Relaxed structures: amorphous Bi39Al21W10Te30 oxide

A learned potential made each cell by melting and quenching, and DFT then relaxed it at 0 K.

A cell of the glass, with its volume free (Al8Bi14O64Te11W3), relaxed in r2SCAN+rVV10:
100
Lattice="11.5864 0 0 0 11.5864 0 0 0 11.5864" pbc="T T T"
O 3.84 2.417 0.145
Te 4.664 4.889 0.123
Bi 5.595 11.307 0.09
O 9.288 8.438 0.184
Te 11.439 7.731 0.389
O 4.216 9.019 0.492
O 8.247 5.821 0.738
O 1.791 7.499 0.782
Te 1.885 11.108 0.844
Al 9.754 4.826 0.887
O 11.062 5.962 0.85
Te 9.033 10.417 1.021
O 1.042 1.156 1.241
Bi 7.49 2.446 1.219
O 6.53 7.781 1.194
O 4.021 6.187 1.354
O 8.854 0.859 1.453
O 3.405 0.04 1.827
O 5.94 1.068 1.828
O 11.22 8.38 2.14
Al 5.093 8.637 2.093
O 5.853 10.245 2.147
Bi 2.892 2.377 2.152
Al 2.692 7.027 2.223
O 9.457 3.8 2.303
Te 7.225 6.543 2.472
O 0.859 3.632 2.597
Bi 10.947 1.977 2.917
O 3.54 8.401 2.92
O 8.697 7.472 3.136
O 4.278 4.202 3.231
W 5.437 0.058 3.475
O 6.99 3.248 3.518
O 5.976 7.691 3.511
O 1.757 6.585 3.578
Al 10.473 7.597 3.554
O 4.427 1.535 3.968
O 10.723 5.9 4.015
O 1.454 1.409 4.061
Bi 8.954 4.54 4.354
Bi 0.992 4.868 4.404
O 4.519 10.408 4.386
O 6.854 0.261 4.48
Te 5.436 3.622 4.537
O 10.119 0.462 4.629
O 10.458 3.124 4.826
O 10.577 8.755 4.846
O 6.186 5.395 5.035
Bi 9.077 10.209 5.049
Bi 2.991 8.908 5.068
Al 5.679 7.083 5.161
O 4.056 7.248 5.699
W 1.959 1.527 5.784
O 2.947 2.943 6.185
O 6.676 8.156 6.18
O 2.785 0.044 6.298
Bi 9.89 1.622 6.528
O 8.301 3.769 6.55
O 0.471 6.076 6.616
O 0.483 1.609 6.77
O 4.377 9.731 6.878
O 9.565 10.919 6.991
Bi 5.236 0.345 7.106
O 1.854 8.536 7.398
Te 6.793 3.932 7.638
Te 8.799 6.839 7.625
Te 5.722 8.742 7.805
O 6.84 1.757 7.862
O 7.132 5.865 7.938
W 0.665 7.285 7.871
O 6.542 10.447 8.068
O 10.651 8.092 8.151
O 10.656 3.117 8.619
O 8.09 8.273 8.556
Bi 2.357 10.594 8.745
O 4.136 0.616 8.934
Te 2.705 4.244 9
O 0.081 11.435 8.985
Bi 9.761 10.375 9.079
O 4.318 3.306 9.197
O 9.486 5.896 9.159
O 7.842 3.559 9.26
O 1.226 6.427 9.32
O 9.174 0.922 9.415
Al 7.629 1.716 9.433
Al 9.556 4.158 9.47
O 4.154 9.347 9.498
O 1.899 2.62 9.558
Bi 11.203 1.656 10.138
Al 3.479 1.787 10.132
O 1.761 9.209 10.412
O 5.522 6.051 10.556
Te 3.285 8.096 10.706
O 2.5 0.225 10.758
O 2.941 4.996 10.767
O 6.721 1.513 10.88
Bi 7.623 7.377 10.865
O 9.759 3.72 11.141
O 7.578 10.384 11.349
O 10.471 10.866 11.516

A cell of the glass, with its volume free (Al7Bi13O62Te10W4), relaxed in r2SCAN+rVV10:
96
Lattice="11.4633 0 0 0 11.4633 0 0 0 11.4633" pbc="T T T"
Bi 1.239 5.186 0.246
O 4.567 10.423 0.275
Bi 0.723 10.726 0.527
Bi 7.008 3.337 0.592
O 5.748 5.551 0.728
O 2.608 0.487 0.901
O 10.649 1.202 1.041
O 4.554 2.507 1.177
O 8.825 7.56 1.316
O 0.99 7.044 1.379
O 2.577 9.254 1.557
O 2.714 4.819 1.813
Te 6.66 10.06 1.88
Al 3.534 10.768 1.907
O 7.803 1.349 1.972
Te 2.965 2.986 2.132
O 5.72 8.458 2.064
W 9.504 1.771 2.365
O 9.513 3.548 2.435
W 1.432 8.238 2.695
O 5.182 11.056 2.652
O 0.217 9.509 2.874
Bi 6.597 6.66 3.049
Te 10.811 5.562 3.186
O 7.703 9.987 3.427
O 6.925 4.234 3.473
O 2.65 11.24 3.463
O 4.036 3.383 3.651
O 9.902 1.143 3.93
O 0.22 7.075 3.908
O 2.622 8.238 4.005
Bi 5.788 1.38 4.143
O 9.155 5.839 4.133
O 4.926 6.244 4.223
O 0.022 4.293 4.338
Al 4.089 4.794 4.701
Te 8.222 4.151 4.791
O 7.176 7.942 5.004
W 2.268 0.337 5.168
O 1.643 1.981 5.226
O 2.607 5.62 5.233
Al 7.473 9.812 5.247
O 4.129 0.96 5.331
Bi 10.849 9.211 5.352
O 0.596 10.978 5.449
O 6.442 11.235 5.403
O 6.766 2.659 5.844
Bi 3.485 7.478 5.976
O 9.026 10.256 6.018
O 7.4 5.24 6.073
O 4.419 4.066 6.285
Bi 1.142 4.232 6.303
O 1.381 8.309 6.452
Te 9.408 1.695 6.832
O 2.777 10.969 6.765
Te 7.251 7.283 6.853
O 10.542 3.157 7.022
O 11.381 5.915 7.145
O 6.928 9.224 7.081
Te 5.848 3.512 7.338
O 5.551 6.779 7.321
Bi 5.17 11.274 7.27
O 10.556 8.572 7.479
O 10.342 0.439 7.858
O 2.681 6.65 7.872
O 5.056 1.943 7.994
Te 0.648 7.436 7.978
O 7.144 0.128 8.326
Bi 8.754 10.109 8.349
O 8.377 2.457 8.358
Bi 1.107 11.054 8.418
O 1.867 4.179 8.653
O 2.147 1.353 8.791
O 4.495 9.755 9.045
Al 2.996 5.439 9.095
Bi 9.545 4.233 9.346
O 4.64 4.903 9.53
Al 7.587 1.297 9.575
Al 1.424 2.749 9.553
O 11.155 2.837 9.882
O 8.227 7.935 9.985
O 7.303 4.846 10.173
O 0.147 0.351 10.295
O 8.89 0.384 10.277
O 2.079 9.947 10.297
Te 5.88 6.066 10.404
O 2.484 6.282 10.54
O 6.317 1.947 10.605
Te 3.78 9.1 10.599
Al 10.228 1.461 10.698
Bi 3.908 1.406 10.772
O 10.337 6.046 10.752
O 8.958 2.915 10.989
O 10.688 8.987 11
O 2.341 2.978 11.067
W 9.535 7.64 11.162

A cell of the glass, with its volume free (Al8Bi14O64Te11W3), relaxed in r2SCAN+rVV10:
100
Lattice="11.4876 0 0 0 11.4876 0 0 0 11.4876" pbc="T T T"
O 0.699 9.575 0.188
O 10.953 2.09 0.406
Te 2.438 6.847 0.442
Al 1.449 1.869 0.54
O 3.42 5.229 0.592
O 6.107 3.934 0.671
O 3.359 2.034 0.977
O 9.093 0.429 1.17
O 6.466 0.897 1.402
Bi 10.403 6.718 1.436
O 8.19 5.798 1.545
O 1.448 0.307 1.577
O 8.383 9.13 1.642
O 11.092 4.716 1.705
Al 7.605 10.932 1.702
Al 6.512 2.591 1.773
O 5.873 9.882 1.775
Bi 6.658 7.861 1.862
O 1.28 2.766 2.206
Bi 9.963 1.896 2.358
O 1.879 6.244 2.355
O 4.166 7.84 2.475
O 1.767 8.752 2.498
O 8.064 2.926 2.56
W 0.997 10.363 2.563
Al 1.2 4.537 2.658
O 10.735 10.235 2.684
Te 3.252 2.192 2.866
O 5.15 2.873 2.935
Bi 4.876 5.206 3.009
Te 4.446 9.733 3.244
O 2.981 4.075 3.257
O 7.926 11.047 3.519
Al 2.658 7.448 3.602
O 10.184 6.936 3.859
O 5.018 0.084 4.057
O 0.386 4.691 4.246
O 5.943 8.963 4.17
Bi 9.322 9.139 4.222
O 1.424 10.878 4.227
Te 8.364 4.537 4.344
O 6.526 4.875 4.499
Te 6.688 0.782 4.617
O 3.762 6.276 4.601
O 1.232 7.436 4.752
O 3.387 8.75 4.826
Te 11.378 6.219 5.193
O 8.64 2.917 5.333
Te 0.48 1.629 5.487
O 2.177 2.368 5.606
O 7.952 8.37 5.849
O 10.729 9.25 5.833
Al 6.453 9.285 5.836
O 5.758 2.053 6.014
O 8.857 5.433 6.024
Al 4.079 7.382 6.034
O 6.789 11.005 6.048
Te 3.548 4.145 6.26
Bi 1.268 9.625 6.282
O 1.984 5.161 6.634
O 11.2 2.855 6.709
O 0.722 0.309 6.799
O 5.313 8.425 6.829
O 4.679 5.673 6.919
O 2.738 7.517 7.216
Bi 9.147 3.388 7.445
Bi 8.783 7.323 7.491
Te 6.164 1.684 7.838
O 8.075 1.484 7.861
O 3.603 3.389 7.985
O 6.541 3.554 8.098
Al 5.827 5.164 8.187
O 7.085 6.356 8.206
O 0.229 7.292 8.178
W 1.696 6.362 8.259
Bi 1.292 2.564 8.632
O 7.689 8.866 8.75
O 0.875 4.73 8.783
O 1.328 9.775 8.822
Bi 5.622 8.243 9.102
O 10.621 2.524 9.261
O 5.32 10.402 9.438
O 5.153 5.419 9.759
O 2.617 6.663 9.786
O 10.369 10.948 9.917
O 6.122 1.58 10.245
W 0.625 10.578 10.216
O 1.51 0.641 10.51
Bi 9.156 1.362 10.539
Bi 4.348 3.766 10.745
Bi 8.612 8.963 10.744
O 1.626 3.186 10.777
O 9.407 6.344 10.842
Bi 11.123 4.246 10.853
Te 5.539 11.459 11.044
O 8.766 3.635 11.145
Te 7.758 5.244 11.24
O 6.784 7.866 11.181
O 7.361 10.733 11.231
O 0.671 6.431 11.447

A cell of the glass, with its volume free (Al7Bi15O67Te11W4), relaxed in r2SCAN+rVV10:
104
Lattice="11.7777 0 0 0 11.7777 0 0 0 11.7777" pbc="T T T"
Te 11.17 7.225 0.133
O 9.056 10.308 0.205
W 11.517 1.568 0.288
O 5.513 3.905 0.429
O 6.325 9.626 0.414
O 7.126 1.242 0.769
O 3.685 9.5 0.933
O 5.267 7.17 0.966
O 1.32 1.274 1.121
O 9.971 1.036 1.205
O 2.595 3.605 1.304
O 4.212 1.228 1.543
O 8 3.676 1.481
Te 4.192 5.711 1.466
Al 9.569 11.108 1.689
O 10.772 6.095 1.842
O 2.827 6.88 2.089
O 11.058 3.306 2.211
O 11.063 10.305 2.17
Te 8.026 5.946 2.322
Te 2.83 2.132 2.396
Al 3.197 8.587 2.36
Te 0.251 4.885 2.611
O 8.549 7.705 2.884
O 1.568 9.037 2.858
Bi 9.082 2.538 2.991
O 8.415 11.134 2.962
Bi 6.332 11.474 3.209
Te 0.717 10.71 3.327
O 6.459 5.864 3.408
O 4.564 8.795 3.45
O 6.492 1.879 3.518
O 4.093 3.422 3.469
O 8.9 4.821 3.61
O 11.368 0.862 3.758
O 11.555 5.365 4.391
O 4.001 11.065 4.398
O 1.174 3.184 4.496
Te 5.528 3.091 4.596
Bi 8.868 8.955 4.624
O 11.763 9.902 4.888
Al 6.282 6.575 5.027
W 0.225 1.866 5.174
O 6.712 10.915 5.219
O 1.692 0.629 5.324
O 10.261 2.852 5.261
O 4.58 6.993 5.293
Te 4.384 9.294 5.25
O 10.238 7.476 5.424
Bi 0.871 7.664 5.401
Al 3.398 0.449 5.53
O 7.23 7.959 5.487
O 4.638 1.722 5.591
O 7.953 1.639 5.741
Bi 9.808 5.399 5.672
O 2.566 9.104 5.683
O 10.503 0.369 6.21
O 6.743 5.392 6.252
Al 3.887 6.245 6.697
O 4.349 4.5 6.753
O 2.157 6.336 6.834
Bi 6.481 0.477 6.905
Te 9.444 1.765 6.899
O 0.338 2.152 7.026
Bi 0.455 10.709 7.127
O 3.642 11.439 7.063
Bi 1.463 4.197 7.338
O 0.28 8.526 7.288
O 11.268 5.155 7.521
O 6.614 2.964 7.659
O 8.422 0.317 7.947
W 5.92 4.57 7.852
O 4.945 6.676 8.041
Bi 6.833 7.688 8.307
O 9.477 7.27 8.462
Al 10.876 8.335 8.598
O 10.608 10.112 8.642
O 3.216 1.738 8.773
O 7.352 5.589 8.775
W 3.464 11.776 8.899
O 1.96 10.611 8.956
Bi 9.625 5.282 9.166
O 5.158 11.276 9.259
O 5.002 4.331 9.38
O 1.995 4.451 9.38
O 8.03 9.642 9.748
Bi 9.357 11.345 9.849
Bi 2.21 6.541 9.972
O 11.77 7.868 10.046
O 6.274 7.917 10.404
O 3.529 8.561 10.421
O 5.565 1.918 10.577
Bi 3.678 3.326 10.748
O 11.554 0.273 10.854
O 3.133 11.764 10.859
O 11.334 3.025 11.146
O 9.833 6.152 11.127
Bi 2.071 9.932 11.198
O 3.538 5.547 11.434
Te 7.822 8.767 11.442
Al 4.901 8.5 11.615
Bi 5.294 0.139 11.714
Te 7.034 2.937 11.66
O 0.927 6.172 11.75

A cell of the glass, with its volume free (Al8Bi14O67Te11W4), relaxed in r2SCAN+rVV10:
104
Lattice="11.8655 0 0 0 11.8655 0 0 0 11.8655" pbc="T T T"
O 6.26 0.063 0.212
O 1.248 6.468 0.233
Te 0.06 7.905 0.256
O 4.135 9.745 0.374
O 2.344 4.129 0.494
Te 7.759 8.259 0.624
O 7.018 2.607 0.882
Te 2.222 10.716 1.434
O 10.579 11.68 1.391
Bi 8.013 0.752 1.469
O 6.358 7.63 1.687
O 1.675 8.945 1.72
O 0.291 2.354 1.779
W 5.379 2.58 1.812
O 11.254 7.235 1.902
O 8.21 9.708 1.856
O 3.618 1.949 2.027
Bi 1.011 5.049 2.007
O 5.291 4.236 2.383
W 11.291 1.093 2.624
O 0.963 11.592 2.64
O 2.661 6.151 2.696
O 9.624 1.769 2.864
O 3.429 10.88 2.859
O 6.075 1.441 3.041
Al 6.462 7.337 3.406
Al 11.252 7.632 3.642
O 7.674 6.121 3.687
Bi 2.955 8.063 3.707
O 9.699 8.36 3.895
Te 8.596 9.835 3.911
O 4.945 6.951 4.114
Bi 2.646 0.693 4.194
O 11.373 5.951 4.204
O 6.971 8.889 4.163
O 11.824 1.151 4.385
Bi 4.012 4.928 4.367
O 0.654 8.569 4.395
O 1.553 4.108 4.491
O 6.572 3.896 4.924
Te 8.108 4.937 5.077
O 4.502 11.859 5.222
O 2.516 6.547 5.284
O 4.18 2.612 5.36
Bi 6.113 1.678 5.48
O 2.166 10.82 5.499
Te 0.523 5.157 5.64
Al 0.8 9.733 5.703
O 8.606 9.774 5.929
O 11.208 10.654 6.029
O 11.178 3.688 6.092
O 4.227 9.03 6.121
O 7.441 6.09 6.466
Bi 11.65 1.113 6.619
O 4.66 5.218 6.659
Bi 6.656 8.85 6.671
Te 4.028 10.805 6.742
O 1.831 1.603 6.77
O 5.984 10.836 6.994
O 8.506 3.486 7.06
O 1.364 8.779 7.128
Al 9.927 10.039 7.086
Bi 3.235 6.857 7.269
Bi 3.436 2.941 7.472
Al 10.133 3.987 7.499
Al 6.087 5.72 7.539
O 5.924 2.144 7.594
O 2.264 4.862 7.836
O 10.482 8.566 7.894
O 10.412 5.602 8.02
O 9.3 11.352 8.138
Al 7.265 3.044 8.209
O 5.618 7.255 8.284
O 0.224 11.421 8.339
O 10.653 2.789 8.704
O 7.838 9.133 8.663
O 6.541 4.571 8.793
Te 0.88 8.892 8.949
Bi 9.455 7.122 9.077
O 2.039 7.463 9.397
O 2.258 10.198 9.423
Te 8.106 10.793 9.502
O 8.12 2.522 9.646
O 5.211 10.268 9.61
Te 1.235 0.005 9.838
O 2.638 2.948 10.002
Bi 2.02 5.128 10.127
W 9.833 2.364 10.318
O 4.164 5.615 10.313
Bi 5.027 7.831 10.3
O 11.296 1.121 10.565
O 9.507 10.261 10.699
Bi 6.017 4.655 10.921
O 10.754 7.053 10.854
O 3.703 0.312 10.997
O 6.724 6.692 10.983
O 0.32 10.786 11.123
W 4.984 10.965 11.244
O 10.078 3.718 11.34
O 9.094 0.913 11.425
O 6.723 9.328 11.35
Al 10.549 11.547 11.476
Te 2.756 2.33 11.837
O 4.641 2.739 11.79

A cell of the glass, with its volume free (Al8Bi14O64Te11W3), relaxed in r2SCAN+rVV10:
100
Lattice="11.5094 0 0 0 11.5094 0 0 0 11.5094" pbc="T T T"
Al 8.578 10.545 0.035
Al 2.459 0.117 0.23
Te 6.055 6.537 0.535
Bi 0.386 5.051 0.655
O 2.679 5.474 0.74
O 10.372 7.783 0.687
Bi 1.763 8.244 0.691
O 4.086 11.107 0.741
O 3.889 8.46 0.775
O 9.997 4.189 1.525
Al 0.712 2.094 1.649
O 7.964 2.454 1.576
O 1.921 0.867 1.715
Bi 6.5 0.962 1.66
O 5.227 5.299 1.839
O 8.382 10.822 1.775
Te 3.474 4.268 1.975
O 1.275 3.688 2.168
O 6.924 7.18 2.166
O 10.682 1.521 2.267
Bi 10.478 10.772 2.411
O 0.268 6.169 2.506
Bi 9.623 6.79 2.638
O 1.51 9.026 2.838
O 5.107 2.45 3.117
Bi 9.289 2.931 3.288
O 3.179 5.113 3.619
O 10.464 8.482 3.709
Bi 2.848 11.404 3.652
O 7.062 4.379 3.81
Bi 6.13 6.375 4.004
O 7.412 1.76 4.238
O 2.361 1.98 4.204
O 0.769 11.061 4.168
Bi 0.887 4.954 4.292
O 9.76 11.187 4.367
W 6.048 2.963 4.576
O 10.067 5.226 4.567
O 8.076 7.064 4.647
W 1.063 8.795 4.606
O 1.213 7.028 5.011
O 10.974 2.002 5.167
O 2.584 9.359 5.282
O 3.958 0.353 5.594
Bi 9.231 9.03 5.556
W 11.188 0.335 5.668
Te 3.476 2.18 5.751
O 5.573 4.462 5.8
O 11.404 9.482 5.932
Te 8.942 5.684 6.071
O 6.196 2.187 6.395
Te 7.895 0.745 6.566
Bi 3.597 5.934 6.641
O 9.917 7.178 6.606
O 1.155 0.433 6.663
O 1.294 4.594 6.726
O 5.477 7.094 6.718
O 9.797 11.461 6.905
O 8.728 2.34 6.954
O 7.414 9.038 7.129
O 9.992 4.571 7.37
Al 5.858 3.697 7.459
O 2.834 7.374 8.028
O 4.398 4.617 8.126
Te 6.223 8.104 8.141
O 7.153 0.186 8.24
O 7.316 4.278 8.23
Te 0.327 4.488 8.343
Al 8.936 3.356 8.424
Te 1.013 7.78 8.45
Bi 2.611 11.274 8.48
O 1.182 9.637 8.676
O 5.309 2.415 8.76
O 10.928 2.833 8.858
O 7.426 6.838 8.866
O 1.819 3.438 9.142
O 0.569 0.399 9.292
O 8.004 2.144 9.642
O 5.044 11.37 9.648
O 10.601 8.95 9.656
Te 6.4 1.144 9.759
Al 7.461 5.237 9.785
Al 0.94 2.028 9.858
O 9.073 4.386 10
O 3.326 9.614 9.952
Bi 4.083 3.646 10.106
Al 11.456 10.485 10.146
O 1.191 7.169 10.209
O 2.596 1.255 10.394
Te 9.485 7.678 10.521
O 5.815 5.015 10.574
O 8.155 8.941 10.936
O 7.217 0.063 11.131
Te 4.777 9.746 11.105
O 10.133 11.151 11.133
O 5.704 2.07 11.303
Bi 9.444 2.665 11.409
O 0.392 2.562 11.473
O 7.822 6.107 11.46
O 1.245 10.302 11.48
